Relaxed structures from a DFT study of these cases:
- solid Fe(C8H18N)2 (C8H18N has SMILES CC(C)(C)[N-]C(C)(C)C); molecular crystal, 4 formula units per primitive cell
- gaseous Fe(C8H18N)2 (C8H18N has SMILES CC(C)(C)[N-]C(C)(C)C); 4 formula units per primitive cell

They can include metastable forms, forms that only their symmetry keeps from distorting, and reference structures, such as a clean host or a free molecule. Many lattices were held, and may come from another functional.

The crystal (Fe(C8H18N)2, net moment 16 μB), relaxed in rev-vdW-DF2 with the lattice free:
{"group": "P2_12_12_1", "cell": {"a": 7.565, "b": 11.038, "c": 21.798}, "sites": [["C", "4a", 0.0019, 0.8063, 0.6667], ["C", "4a", 0.0039, 0.9567, 0.2891], ["C", "4a", 0.0048, 0.5602, 0.1636], ["C", "4a", 0.005, 0.2014, 0.7867], ["C", "4a", 0.0082, 0.9251, 0.7037], ["C", "4a", 0.0098, 0.6801, 0.1997], ["C", "4a", 0.1166, 0.9508, 0.5497], ["C", "4a", 0.1234, 0.7009, 0.0459], ["C", "4a", 0.129, 0.2889, 0.6227], ["C", "4a", 0.1325, 0.4483, 0.5418], ["C", "4a", 0.1342, 0.0407, 0.1258], ["C", "4a", 0.1385, 0.1977, 0.0438], ["C", "4a", 0.1676, 0.0552, 0.3745], ["C", "4a", 0.1719, 0.3024, 0.8706], ["C", "4a", 0.244, 0.8739, 0.5887], ["C", "4a", 0.2495, 0.6249, 0.0859], ["Fe", "4a", 0.248, 0.6238, 0.6272], ["H", "4a", 0.002, 0.8672, 0.3125], ["H", "4a", 0.0031, 0.0062, 0.6743], ["H", "4a", 0.004, 0.1127, 0.8109], ["H", "4a", 0.0059, 0.7603, 0.1697], ["H", "4a", 0.0312, 0.0092, 0.5779], ["H", "4a", 0.0324, 0.893, 0.5207], ["H", "4a", 0.0382, 0.6421, 0.0178], ["H", "4a", 0.039, 0.7612, 0.0735], ["H", "4a", 0.0407, 0.5075, 0.568], ["H", "4a", 0.0424, 0.3417, 0.6532], ["H", "4a", 0.0443, 0.2563, 0.0692], ["H", "4a", 0.0452, 0.2351, 0.5914], ["H", "4a", 0.0471, 0.0943, 0.1559], ["H", "4a", 0.0503, 0.3882, 0.5133], ["H", "4a", 0.0507, 0.9863, 0.0947], ["H", "4a", 0.0587, 0.1367, 0.0149], ["H", "4a", 0.1058, 0.1853, 0.2695], ["H", "4a", 0.1062, 0.4293, 0.7649], ["H", "4a", 0.1083, 0.4611, 0.2431], ["H", "4a", 0.1085, 0.7048, 0.745], ["H", "4a", 0.1273, 0.9601, 0.2623], ["H", "4a", 0.1274, 0.204, 0.7593], ["H", "4a", 0.1291, 0.9295, 0.7318], ["H", "4a", 0.1295, 0.6853, 0.2283], ["H", "4a", 0.1713, 0.9711, 0.4017], ["H", "4a", 0.1776, 0.2183, 0.8978], ["H", "4a", 0.18, 0.1325, 0.4061], ["H", "4a", 0.1844, 0.3797, 0.9021], ["H", "4a", 0.194, 0.0105, 0.5192], ["H", "4a", 0.2017, 0.7587, 0.0147], ["H", "4a", 0.2053, 0.2252, 0.6509], ["H", "4a", 0.2099, 0.9776, 0.1546], ["H", "4a", 0.2131, 0.6957, 0.3395], ["H", "4a", 0.2138, 0.5052, 0.5111], ["H", "4a", 0.2161, 0.9436, 0.8439], ["H", "4a", 0.22, 0.2547, 0.0134], ["N", "4a", 0.1583, 0.7821, 0.628], ["N", "4a", 0.1625, 0.5346, 0.1257]]}

A free molecule (16 C, 1 Fe, 36 H and 2 N atoms, net moment 4 μB), relaxed in rev-vdW-DF2:
55
pbc="F F F"
H 1.74 0.299 3.742
H 2.025 2.061 3.708
H 0.672 1.404 4.646
H -1.486 0.3 1.834
H -1.388 0.498 3.596
H -0.328 -0.693 2.788
H 0.292 3.596 2.481
H -1 2.871 3.462
H -1.104 2.838 1.677
H 2.093 0.433 -1.045
H 3.263 1.764 -1.161
H 1.515 2.124 -1.248
H 1.621 3.756 0.622
H 3.384 3.489 0.621
H 2.479 3.372 2.141
H 3.5 0.978 2.443
H 4.361 1.183 0.903
H 3.276 -0.218 1.143
H 0.961 -2.156 0.295
H 0.438 -3.854 0.252
H -0.612 -2.633 1.026
H -2.566 -3.222 -0.39
H -1.554 -4.522 -1.071
H -2.407 -3.412 -2.159
H -0.095 -2.9 -3.279
H 0.674 -4.025 -2.139
H 1.247 -2.335 -2.254
H -0.795 -0.832 -3.975
H -2.502 -0.371 -4.197
H -2.097 -2.02 -3.69
H -1.568 1.424 -1.084
H -2.314 1.592 -2.687
H -0.574 1.202 -2.566
H -4.034 -0.029 -2.225
H -3.418 -0.285 -0.566
H -3.696 -1.674 -1.645
Fe 0 0 0
N 0.92 1.11 1.195
N -0.92 -1.11 -1.195
C 1.249 1.283 3.715
C -0.784 0.305 2.694
C -0.416 2.759 2.533
C 2.273 1.491 -0.761
C 2.431 3.156 1.065
C 3.411 0.854 1.356
C 0.074 -2.816 0.184
C -1.868 -3.474 -1.203
C 0.354 -2.979 -2.281
C -1.812 -0.966 -3.576
C -1.563 1.02 -2.118
C -3.349 -0.634 -1.608
C 0.298 1.386 2.507
C 2.226 1.658 0.77
C -0.629 -2.559 -1.163
C -1.894 -0.485 -2.114

A free molecule (16 C, 1 Fe, 36 H and 2 N atoms, net moment 4 μB), relaxed in rev-vdW-DF2:
55
pbc="F F F"
H 2.13 -2.734 0.227
H 1.884 -3.513 1.809
H 1.416 -4.37 0.325
H 0.119 -2.049 -1.22
H -1.54 -2.371 -0.609
H -0.452 -3.721 -1.044
H -0.56 -3.803 2.705
H -0.933 -4.66 1.198
H -1.92 -3.257 1.684
H -1.116 -0.519 4.438
H -1.545 -2.008 3.57
H -1.936 -0.426 2.852
H 0.963 -2.755 3.685
H 1.296 -1.249 4.559
H 2.221 -1.638 3.085
H 1.645 0.648 2.288
H 0.621 0.981 3.714
H -0.065 1.161 2.086
H -2.329 0.307 -0.428
H -3.425 1.639 -0.848
H -2.142 1.908 0.366
H -1.216 3.86 -0.868
H -2.573 3.658 -2.006
H -0.917 3.788 -2.627
H -1.324 1.527 -3.884
H -2.964 1.471 -3.203
H -1.84 0.105 -2.944
H 0.515 2.769 -3.763
H 0.915 1.035 -3.902
H 2.21 2.251 -3.751
H 2.274 0.581 -0.437
H 3.257 1.1 -1.822
H 2.036 -0.185 -2.046
H 2.664 3.417 -1.56
H 1.646 3.055 -0.135
H 0.985 3.995 -1.496
Fe 0 0 0
N 0.082 -1.34 1.305
N -0.082 1.34 -1.305
C 1.454 -3.38 0.809
C -0.495 -2.72 -0.585
C -0.897 -3.663 1.668
C -1.186 -0.98 3.439
C 1.227 -1.696 3.554
C 0.628 0.55 2.7
C -2.382 1.405 -0.583
C -1.525 3.379 -1.808
C -1.911 1.202 -3.016
C 1.196 1.981 -3.414
C 2.248 0.766 -1.531
C 1.644 3.158 -1.232
C 0.042 -2.748 0.859
C 0.184 -0.926 2.721
C -1.414 1.846 -1.699
C 1.188 1.829 -1.881
